Relaxed surfaces of Zr2CAs (P63/mmc)

Miller indices refer to the conventional cell with roughly a = 3.5 Å, c = 12.4 Å. A slab's termination, or an adsorbate's site, needn't be the most stable one. Unless it was free, the lattice is the bulk crystal's, which may come from another functional.

A (10-10) slab (8 As, 8 C and 16 Zr atoms), relaxed in PBEsol:
32
Lattice="3.4254 0 0 0 12.59 0 0 0 27.8549" pbc="T T F"
As 1.713 3.147 7.313
Zr 0 1.422 8.622
Zr 0 4.873 8.622
C 1.713 0.203 9.554
C 1.713 6.092 9.554
Zr 0 7.391 10.502
Zr 0 11.494 10.502
As 0 3.147 10.57
As 1.713 9.442 11.148
Zr 1.713 1.325 11.595
Zr 1.713 4.97 11.595
C 0 0.028 12.447
C 0 6.267 12.447
Zr 1.713 7.542 13.379
Zr 1.713 11.343 13.379
As 1.713 3.147 13.594
As 0 9.442 14.261
Zr 0 1.247 14.476
Zr 0 5.048 14.476
C 1.713 6.323 15.408
C 1.713 12.562 15.408
Zr 0 7.62 16.26
Zr 0 11.265 16.26
As 0 3.147 16.707
As 1.713 9.442 17.285
Zr 1.713 1.096 17.353
Zr 1.713 5.199 17.353
C 0 6.498 18.301
C 0 12.387 18.301
Zr 1.713 7.716 19.233
Zr 1.713 11.168 19.233
As 0 9.442 20.542

A (10-11) slab (8 As, 8 C and 16 Zr atoms), relaxed in PBEsol with the first 13 atoms held:
32
Lattice="3.4254 0 0 1.7127 12.9347 0 0 0 27.5585" pbc="T T F"
C 3.425 4.766 11.637
As 1.713 1.476 11.877
Zr 1.713 12.338 12.405
Zr 1.713 5.757 12.886
C 3.425 10.894 13.081
Zr 3.425 3.096 13.275
Zr 1.713 9.45 13.756
As 3.425 7.376 14.284
C 1.713 4.086 14.524
As 3.425 0.796 14.765
Zr 3.425 11.657 15.292
Zr 3.425 5.077 15.774
C 1.713 10.213 15.968
Zr 3.425 4.507 7.705
As 3.425 2.131 8.688
C 1.713 5.381 8.774
Zr 1.713 0.128 9.662
Zr 3.425 6.356 10.075
C 1.713 11.66 10.203
Zr 1.713 3.709 10.428
Zr 3.425 10.207 10.914
As 1.713 8.123 11.208
Zr 1.713 2.414 16.241
Zr 3.425 8.738 16.562
As 1.713 6.678 17.137
C 3.425 3.541 17.426
As 1.713 0.04 17.867
Zr 1.713 10.848 18.132
Zr 1.713 4.502 18.624
C 3.425 9.337 18.775
Zr 1.713 7.938 19.408
As 3.425 5.925 20.271

A (20-21) slab (14 As, 14 C and 28 Zr atoms), relaxed in PBEsol with the first 25 atoms held:
56
Lattice="3.4254 0 0 1.7127 25.3541 0 0 0 27.2992" pbc="T T F"
Zr 1.713 13.167 11.475
C 3.425 5.558 11.575
Zr 3.425 23.302 11.674
Zr 1.713 16.935 11.919
As 1.713 2.316 12.188
C 3.425 11.809 12.311
As 1.713 21.303 12.434
Zr 1.713 6.684 12.703
Zr 3.425 0.317 12.948
C 3.425 18.061 13.048
Zr 1.713 10.451 13.147
Zr 3.425 4.084 13.392
As 1.713 14.819 13.661
C 3.425 24.313 13.784
As 3.425 8.452 13.907
Zr 1.713 19.187 14.176
Zr 3.425 12.82 14.422
C 1.713 5.21 14.521
Zr 1.713 22.955 14.62
Zr 3.425 16.588 14.865
As 3.425 1.969 15.134
C 1.713 11.462 15.257
As 3.425 20.956 15.38
Zr 3.425 6.337 15.649
Zr 3.425 25.323 15.895
As 1.713 15.568 7.543
Zr 3.425 4.826 7.717
Zr 3.425 13.657 8.614
C 1.713 5.828 8.668
As 3.425 2.584 8.983
Zr 3.425 17.172 9.051
C 1.713 12.308 9.365
Zr 3.425 6.956 9.843
C 1.713 18.319 10.097
Zr 1.713 0.677 10.156
Zr 3.425 10.908 10.216
Zr 1.713 4.366 10.506
As 1.713 8.865 10.745
As 3.425 15.171 10.746
C 1.713 24.676 10.831
Zr 3.425 19.453 11.256
Zr 3.425 10.066 16.011
C 1.713 17.834 15.986
Zr 1.713 3.818 16.29
C 1.713 23.907 16.728
As 1.713 8.082 16.812
As 3.425 14.425 16.809
Zr 3.425 18.918 17.046
Zr 1.713 12.341 17.332
C 3.425 4.96 17.452
Zr 3.425 22.542 17.467
C 3.425 10.908 18.143
Zr 1.713 6.086 18.523
As 1.713 20.589 18.489
Zr 1.713 9.589 18.929
As 3.425 7.68 20.002

A (10-12) slab (8 As, 8 C and 16 Zr atoms), relaxed in PBEsol:
32
Lattice="3.4254 0 0 0 13.9179 0 0 0 25.9057" pbc="T T F"
Zr 0 3.743 7.685
As 0 1.21 8.166
Zr 1.713 12.997 8.797
C 1.713 4.298 8.915
C 0 11.525 9.071
As 0 7.79 9.159
Zr 1.713 9.938 9.385
Zr 1.713 2.367 10.21
Zr 0 5.118 10.338
As 1.713 13.818 11.244
Zr 0 11.679 11.397
C 0 3.139 11.57
C 1.713 10.145 11.641
Zr 0 8.571 11.926
As 1.713 6.433 11.962
Zr 0 1.198 12.915
Zr 1.713 3.868 12.991
As 0 12.551 13.944
Zr 1.713 10.412 13.98
C 1.713 1.927 14.336
C 0 8.839 14.264
Zr 1.713 7.305 14.508
As 0 5.165 14.661
Zr 1.713 13.866 15.568
Zr 0 2.699 15.696
Zr 0 9.046 16.521
As 1.713 11.194 16.747
C 1.713 7.459 16.834
C 0 0.768 16.99
Zr 0 5.987 17.108
As 1.713 3.855 17.74
Zr 1.713 1.323 18.221
